Relaxed structures from a DFT study of the aqueous cleavage of the Si-Si bond of Si(SiH3)(OH)2-SiH3 (a cluster model of silicon) by H3PO4; 3 further explicit waters

They can include metastable forms and fragments. Learned potentials proposed many of the starting structures.

The reactants' complex (17 H, 9 O, 1 P and 3 Si atoms, singlet), relaxed in B3LYP-D4 in a continuum of water:
30
pbc="F F F"
O 0.88 -0.285 -1.223
Si 1.578 0.244 0.191
O 0.455 0.99 1.165
Si 2.412 -1.701 1.222
Si 3.172 1.913 -0.269
O -2.838 -0.072 -0.116
P -2.546 -1.066 1.062
O -3.926 -1.36 1.791
O -2.298 -2.457 0.416
O -1.499 -0.569 1.997
O -0.522 -2.587 -1.393
O -0.375 1.598 -2.642
O -1.575 2.198 -0.214
H 0.455 0.4 -1.816
H -0.259 0.401 1.544
H 1.308 -2.657 1.507
H 3.405 -2.374 0.343
H 3.08 -1.354 2.505
H 3.808 2.398 0.985
H 4.237 1.382 -1.161
H 2.524 3.068 -0.948
H -2.384 0.837 -0.101
H -4.221 -0.656 2.395
H -1.559 -2.51 -0.31
H 0.019 -1.755 -1.358
H 0.103 -3.31 -1.229
H -0.865 1.995 -1.888
H 0.217 2.297 -2.959
H -0.79 2.003 0.352
H -1.995 2.992 0.15

The products' complex (17 H, 9 O, 1 P and 3 Si atoms, singlet), relaxed in B3LYP-D4 in a continuum of water:
30
pbc="F F F"
O 1.734 1.731 1.52
Si 0.62 0.549 1.45
O -0.793 1.262 1.925
Si 1.139 -1.377 2.667
Si -0.83 -3.304 -0.449
O 0.117 2.045 -1.692
P 0.618 0.554 -1.636
O -0.361 -0.345 -2.456
O 2.01 0.446 -2.126
O 0.44 0.082 -0.143
O -2.815 0.013 -1.761
O 3.749 1.482 -0.227
O -2.124 2.287 -0.335
H -1.095 -4.56 0.296
H -1.461 0.719 2.374
H 0.015 -2.346 2.613
H 1.399 -1.015 4.084
H 2.355 -2 2.086
H -1.163 -3.508 -1.88
H -1.674 -2.22 0.108
H 0.602 -2.951 -0.314
H -0.767 2.227 -1.243
H -1.351 -0.253 -2.199
H 3.243 1.134 -0.998
H -2.733 0.822 -1.204
H -3.111 -0.686 -1.155
H 2.528 1.681 0.914
H 4.107 2.334 -0.522
H -2.597 3.131 -0.263
H -1.801 2.067 0.567

An intermediate (17 H, 9 O, 1 P and 3 Si atoms, singlet), relaxed in B3LYP-D4 in a continuum of water:
30
pbc="F F F"
O -0.721 1.083 0.579
Si 0.56 0.07 1.118
O 2.137 0.667 0.938
Si 0.302 0.614 3.484
Si 0.153 -2.243 1.35
O -0.296 1.48 -1.994
P 0.447 0.083 -2.152
O -0.346 -0.845 -3.036
O 1.794 0.379 -2.899
O 0.711 -0.447 -0.746
O -2.69 -1.306 -2.471
O 3.492 1.447 -1.278
O -3.052 -0.198 -0.224
H -1.023 1.758 1.206
H 2.509 1.096 1.722
H 0.413 2.051 3.9
H 1.303 -0.116 4.326
H -1.035 0.162 3.984
H -1.069 -2.641 0.595
H 1.29 -3.05 0.821
H -0.055 -2.663 2.766
H -0.59 1.592 -1.049
H -1.66 -1.102 -2.743
H 2.494 0.844 -2.316
H -3.27 -0.872 -3.121
H -2.857 -0.854 -1.547
H 3.484 2.417 -1.305
H 3.032 1.203 -0.433
H -2.223 0.253 0.066
H -3.235 -0.862 0.459

A reactant or product on its own (7 H, 6 O, 1 P and 2 Si atoms, singlet), relaxed in B3LYP-D4 in a continuum of water:
16
pbc="F F F"
O -0.14 3.259 -1.151
P -0.11 1.791 -1.154
O -1.262 1.199 -2.061
O 1.255 1.138 -1.632
O -0.271 1.13 0.259
Si -0.499 -0.436 0.823
O -1.24 -1.102 -0.49
O -1.444 -0.364 2.148
Si 1.532 -1.413 1.421
H -1.44 0.246 -1.887
H 1.578 1.431 -2.503
H -1.491 -2.039 -0.519
H -2.339 0.012 2.112
H 1.29 -2.795 1.904
H 2.164 -0.61 2.497
H 2.418 -1.447 0.232
